Relaxed surfaces of RaPbF6 (R-3)

Miller indices refer to the conventional cell with roughly a = 7.6 Å, c = 7.7 Å. A slab's termination, or an adsorbate's site, needn't be the most stable one. Unless it was free, the lattice is the bulk crystal's, which may come from another functional.

A (11-20) slab (18 F, 3 Pb and 3 Ra atoms), relaxed in r2SCAN:
24
Lattice="5.0698 0 0 -1.2183 6.614 0 0 0 26.6343" pbc="T T F"
F 0.898 2.207 8.03
F 3.507 4.057 8.363
F 1.164 5.258 9.039
Pb 1.906 3.333 9.428
Ra 0.019 0.001 9.611
F 2.717 1.441 9.87
F 0.323 2.77 10.665
F 2.888 4.242 11.048
F 0.314 5.689 11.752
F 4.205 0.558 12.206
F 1.858 1.904 12.878
Pb 2.535 0 13.317
Ra -0.609 3.307 13.317
F 1.994 4.71 13.756
F -0.353 6.056 14.428
F 3.537 0.925 14.882
F 0.964 2.372 15.586
F 3.529 3.844 15.969
F 1.134 5.173 16.765
Ra 3.832 6.613 17.023
Pb 1.945 3.281 17.206
F 2.688 1.356 17.595
F 0.344 2.557 18.271
F 2.953 4.407 18.605

A (41-50) slab (48 F, 8 Pb and 8 Ra atoms), relaxed in r2SCAN:
64
Lattice="7.6537 0 0 -2.5512 11.5913 0 0 0 28.8282" pbc="T T F"
F 2.727 8.479 8.011
F -0.183 9.931 8.083
F -0.119 7.557 9.341
Pb 1.253 9.105 9.315
F 2.674 1.123 9.413
F -0.24 2.438 9.51
Ra 5.125 9.103 9.531
F 2.579 10.734 9.494
F 0.052 0.016 10.638
F 2.539 8.141 10.69
Pb 1.251 1.757 10.757
F 5.06 6.663 10.836
Ra 5.073 1.561 10.877
F 2.541 3.397 10.904
F 0.172 5.057 10.899
F 0.05 9.88 10.854
F 5.072 4.167 11.966
F 2.538 0.871 12.164
Pb -1.256 5.766 12.177
F -0.06 2.33 12.272
Ra 2.515 5.828 12.33
F 5.122 9.193 12.268
F -0.012 7.424 12.37
F 2.537 10.81 12.37
F -0.033 4.904 13.634
F 5.048 6.448 13.62
F 2.512 8.34 13.64
F 5.134 1.749 13.669
Ra -0.001 9.948 13.672
Pb 3.835 9.931 13.732
F 2.506 3.417 13.792
F -2.508 11.526 13.799
F 2.508 0.893 15.029
F 5.147 9.002 15.036
Pb 3.818 2.489 15.096
Ra 0.001 2.471 15.156
F 5.142 4.079 15.188
F 2.605 5.971 15.208
F 0.033 7.515 15.194
F 2.52 10.67 15.159
F 5.116 1.609 16.458
F 0.012 4.995 16.458
Ra 5.139 6.591 16.499
F 2.532 3.226 16.56
F 0.06 10.089 16.556
Pb 1.256 6.653 16.651
F -2.538 11.548 16.664
F 2.581 8.252 16.862
F -0.172 7.363 17.929
F 5.113 9.023 17.924
F -0.05 2.539 17.974
F 2.594 5.756 17.992
Ra 2.581 10.858 17.951
F 5.115 4.278 18.138
Pb -1.251 10.662 18.072
F 2.499 0.812 18.19
F 5.075 1.685 19.335
Ra 2.528 3.317 19.297
F 0.24 9.981 19.318
F 4.98 11.296 19.416
Pb 6.401 3.314 19.513
F 0.119 4.862 19.487
F 0.183 2.489 20.745
F 4.927 3.94 20.817

A (10-10) slab (30 F, 5 Pb and 5 Ra atoms), relaxed in r2SCAN:
40
Lattice="7.5883 0 0 0 7.6537 0 0 0 27.7765" pbc="T T F"
F 3.478 2.443 8.025
F 4.848 5.356 8.369
F 2.295 5.261 9.163
Pb 3.838 3.907 9.444
Ra 3.736 0.04 9.6
F 5.382 2.571 9.944
F 7.151 4.946 10.212
F 1.109 0.079 10.457
F 2.604 2.611 10.583
F 6.051 0.041 11.103
F 4.275 5.131 11.092
Pb 0.004 6.368 11.607
Ra 7.587 2.608 11.757
F 1.593 5.127 12.109
F 3.358 7.65 12.308
F 4.946 2.585 12.773
F 6.484 5.14 12.88
F 0.39 0.066 13.152
F 2.244 2.596 13.507
Pb 3.794 1.276 13.888
Ra 3.794 5.102 13.888
F 5.344 7.609 14.269
F 7.199 2.485 14.625
F 1.104 5.065 14.897
F 2.642 7.62 15.003
F 4.23 2.555 15.469
F 5.995 5.078 15.668
Ra 0.001 7.597 16.02
Pb 7.585 3.837 16.169
F 1.537 2.51 16.673
F 3.313 5.074 16.685
F 4.984 7.594 17.194
F 6.479 2.473 17.319
F 0.437 5.259 17.565
F 2.206 7.634 17.833
Ra 3.852 2.511 18.177
Pb 3.75 6.298 18.333
F 5.293 4.944 18.614
F 2.74 4.849 19.408
F 4.111 0.108 19.751

A (01-12) slab (24 F, 4 Pb and 4 Ra atoms), relaxed in r2SCAN:
32
Lattice="5.0698 0 0 0 7.5883 0 0 0 29.6702" pbc="T T F"
F 2.24 3.381 7.954
F 0.47 5.596 9.053
F 4.978 2.328 9.338
Pb 1.326 3.802 9.689
Ra 3.829 7.565 10.08
F 2.962 4.961 10.402
F 2.407 2.281 10.737
F 1.38 7.23 11.333
F 0.598 4.174 11.614
F 4.748 1.525 12.335
F 4.145 6.457 12.675
Ra 3.202 3.787 13.037
Pb 0.715 0.003 13.291
F 2.391 1.108 13.786
F 1.709 5.992 14.137
F 0.732 3.352 14.459
F 0.073 0.442 15.212
F 4.167 5.39 15.534
F 3.485 2.686 15.885
Pb 0.091 3.791 16.379
Ra 2.674 0.007 16.633
F 1.73 4.925 16.995
F 1.128 2.27 17.335
F 0.208 7.208 18.057
F 4.496 4.152 18.337
F 3.469 1.513 18.933
F 2.914 6.421 19.268
Ra 2.047 3.817 19.59
Pb 4.549 7.58 19.981
F 0.898 1.467 20.332
F 0.336 5.787 20.617
F 3.636 0.413 21.716
